Relaxed surfaces of MnSTe (P3m1)

Miller indices refer to the conventional cell with roughly a = 3.7 Å, c = 5.8 Å. A slab's termination, or an adsorbate's site, needn't be the most stable one. Unless it was free, the lattice is the bulk crystal's, which may come from another functional.

A (0001) slab (3 Mn, 3 S and 3 Te atoms, net moment 9.3 μB), relaxed in r2SCAN+rVV10 with the first 3 atoms held:
9
Lattice="3.6204 0 0 -1.8102 3.1353 0 0 0 28.6684" pbc="T T F"
Te 1.81 1.045 12.912
Mn 0 0 14.611
S 0 2.09 15.756
Te 1.81 1.045 7.098
Mn 0 0 8.816
S 0 2.09 9.965
Te 1.81 1.045 18.696
Mn 0 0 20.391
S 0 2.09 21.52
